Relaxed structures: Fm-3m Cu(100) on Fm-3m NdTe(100)

13 cells of Cu(100) on 4 of NdTe(100), with [05-1] along [011]; the film is strained by −1.5% and −1.5% in the plane and +1.9% along its normal. The learned potential PET-MAD placed the film on the substrate, for up to three pairs of terminations. DFT then relaxed up to 6 Å on each side of the interface, with the rest of the substrate held and the rest of the film rigid, and the same atoms of each slab alone.

The interface (Cu91Nd16Te16), relaxed in r2SCAN+rVV10:
123
Lattice="8.9645 0 0 0 8.9645 0 0 0 38.4" pbc="T T F"
Te 0.004 -0.001 7.51
Te 4.486 -0.001 7.51
Te 0.004 4.481 7.51
Te 4.486 4.481 7.51
Nd 2.246 2.242 7.963
Nd 6.728 2.242 7.963
Nd 2.246 6.724 7.963
Nd 6.728 6.724 7.963
Nd 0 4.479 10.876
Nd 4.482 4.479 10.876
Nd 0 8.961 10.876
Nd 4.482 8.961 10.876
Te 2.242 2.238 11.057
Te 6.725 2.238 11.057
Te 2.242 6.72 11.057
Te 6.725 6.72 11.057
Nd 2.245 2.241 14.103
Nd 6.724 2.245 14.104
Nd 2.242 6.72 14.12
Nd 6.72 6.726 14.122
Te 0.001 0 14.235
Te 4.483 0.001 14.218
Te 0.001 4.485 14.223
Te 4.483 4.484 14.213
Te 2.247 2.24 17.239
Te 6.738 2.265 17.243
Te 2.254 6.716 17.302
Te 6.7 6.737 17.306
Nd 4.488 0.021 17.602
Nd 0.004 4.506 17.617
Nd 4.482 4.477 17.583
Nd 0.003 8.959 17.642
Cu 2.94 2.15 19.953
Cu 6.318 2.85 19.96
Cu 2.209 5.554 19.982
Cu 5.641 6.279 20.002
Cu 1.536 0.086 20.147
Cu 8.423 1.476 20.132
Cu 0.138 6.964 20.089
Cu 3.582 7.663 20.11
Cu 7.034 8.377 20.061
Cu 4.975 0.766 20.217
Cu 0.828 3.506 20.167
Cu 7.714 4.896 20.169
Cu 4.275 4.217 20.253
Cu 3.237 0.424 21.899
Cu 6.703 1.125 21.899
Cu 1.195 1.8 21.903
Cu 4.629 2.487 21.903
Cu 8.051 3.173 21.902
Cu 2.542 3.859 21.895
Cu 6.007 4.572 21.897
Cu 0.493 5.26 21.882
Cu 3.916 5.956 21.886
Cu 7.37 6.64 21.888
Cu 1.863 7.299 21.89
Cu 5.328 7.986 21.885
Cu 8.758 8.688 21.874
Cu 1.518 0.067 23.691
Cu 4.973 0.759 23.689
Cu 8.424 1.453 23.692
Cu 2.904 2.144 23.7
Cu 6.345 2.84 23.7
Cu 0.823 3.526 23.692
Cu 4.274 4.221 23.688
Cu 7.728 4.912 23.69
Cu 2.205 5.589 23.695
Cu 5.652 6.285 23.696
Cu 0.136 6.973 23.69
Cu 3.588 7.663 23.693
Cu 7.04 8.357 23.692
Cu 3.243 0.422 25.504
Cu 6.691 1.111 25.504
Cu 1.175 1.801 25.504
Cu 4.622 2.491 25.504
Cu 8.07 3.18 25.504
Cu 2.554 3.87 25.504
Cu 6.002 4.559 25.504
Cu 0.485 5.249 25.504
Cu 3.933 5.939 25.504
Cu 7.381 6.628 25.504
Cu 1.864 7.318 25.504
Cu 5.312 8.007 25.504
Cu 8.76 8.697 25.504
Cu 1.519 0.078 27.294
Cu 4.967 0.767 27.294
Cu 8.415 1.457 27.294
Cu 2.898 2.147 27.294
Cu 6.346 2.836 27.294
Cu 0.83 3.526 27.294
Cu 4.277 4.215 27.294
Cu 7.725 4.905 27.294
Cu 2.209 5.595 27.294
Cu 5.657 6.284 27.294
Cu 0.14 6.974 27.294
Cu 3.588 7.663 27.294
Cu 7.036 8.353 27.294
Cu 3.241 0.42 29.102
Cu 6.689 1.11 29.102
Cu 1.172 1.8 29.102
Cu 4.62 2.489 29.102
Cu 8.068 3.179 29.102
Cu 2.551 3.868 29.102
Cu 5.999 4.558 29.102
Cu 0.482 5.247 29.102
Cu 3.93 5.937 29.102
Cu 7.378 6.627 29.102
Cu 1.862 7.316 29.102
Cu 5.31 8.006 29.102
Cu 8.758 8.695 29.102
Cu 1.517 0.075 30.857
Cu 4.965 0.764 30.857
Cu 8.413 1.454 30.857
Cu 2.896 2.143 30.857
Cu 6.344 2.833 30.857
Cu 0.828 3.523 30.857
Cu 4.276 4.212 30.857
Cu 7.723 4.902 30.857
Cu 2.207 5.591 30.857
Cu 5.655 6.281 30.857
Cu 0.138 6.971 30.857
Cu 3.586 7.66 30.857
Cu 7.034 8.35 30.857

The strained slab of Fm-3m Cu(100) alone (Cu91), relaxed in r2SCAN+rVV10:
91
Lattice="8.9645 0 0 0 8.9645 0 0 0 24" pbc="T T F"
Cu 1.519 0.078 6.629
Cu 4.968 0.765 6.63
Cu 8.416 1.458 6.629
Cu 2.9 2.147 6.629
Cu 6.346 2.835 6.63
Cu 0.83 3.526 6.63
Cu 4.28 4.215 6.631
Cu 7.725 4.904 6.63
Cu 2.211 5.593 6.629
Cu 5.657 6.285 6.629
Cu 0.142 6.971 6.629
Cu 3.587 7.663 6.629
Cu 7.038 8.352 6.629
Cu 3.244 0.422 8.389
Cu 6.693 1.111 8.389
Cu 1.175 1.802 8.39
Cu 4.624 2.49 8.39
Cu 8.07 3.181 8.39
Cu 2.555 3.87 8.39
Cu 6.002 4.561 8.39
Cu 0.486 5.249 8.39
Cu 3.933 5.94 8.39
Cu 7.383 6.629 8.389
Cu 1.864 7.318 8.389
Cu 5.314 8.007 8.39
Cu 8.761 8.697 8.389
Cu 1.52 0.078 10.194
Cu 4.969 0.767 10.194
Cu 8.416 1.457 10.194
Cu 2.9 2.146 10.195
Cu 6.348 2.836 10.195
Cu 0.831 3.525 10.194
Cu 4.279 4.215 10.194
Cu 7.727 4.905 10.195
Cu 2.21 5.594 10.195
Cu 5.658 6.284 10.195
Cu 0.141 6.974 10.194
Cu 3.589 7.663 10.194
Cu 7.038 8.353 10.194
Cu 3.245 0.423 12.002
Cu 6.693 1.112 12.002
Cu 1.177 1.802 12.002
Cu 4.624 2.491 12.002
Cu 8.072 3.181 12.002
Cu 2.556 3.87 12.002
Cu 6.003 4.56 12.002
Cu 0.487 5.25 12.002
Cu 3.935 5.939 12.002
Cu 7.383 6.629 12.002
Cu 1.866 7.318 12.002
Cu 5.314 8.008 12.002
Cu 8.762 8.697 12.002
Cu 1.521 0.079 13.792
Cu 4.969 0.768 13.792
Cu 8.417 1.458 13.792
Cu 2.9 2.147 13.792
Cu 6.348 2.837 13.792
Cu 0.832 3.526 13.792
Cu 4.279 4.216 13.792
Cu 7.727 4.906 13.792
Cu 2.211 5.595 13.792
Cu 5.659 6.285 13.792
Cu 0.142 6.974 13.792
Cu 3.59 7.664 13.792
Cu 7.038 8.354 13.792
Cu 3.243 0.421 15.6
Cu 6.691 1.111 15.6
Cu 1.174 1.8 15.6
Cu 4.622 2.49 15.6
Cu 8.07 3.179 15.6
Cu 2.553 3.869 15.6
Cu 6.001 4.559 15.6
Cu 0.484 5.248 15.6
Cu 3.932 5.938 15.6
Cu 7.38 6.627 15.6
Cu 1.864 7.317 15.6
Cu 5.311 8.007 15.6
Cu 8.759 8.696 15.6
Cu 1.519 0.075 17.355
Cu 4.967 0.765 17.355
Cu 8.415 1.455 17.355
Cu 2.898 2.144 17.355
Cu 6.346 2.834 17.355
Cu 0.83 3.523 17.355
Cu 4.277 4.213 17.355
Cu 7.725 4.902 17.355
Cu 2.209 5.592 17.355
Cu 5.657 6.282 17.355
Cu 0.14 6.971 17.355
Cu 3.588 7.661 17.355
Cu 7.036 8.35 17.355
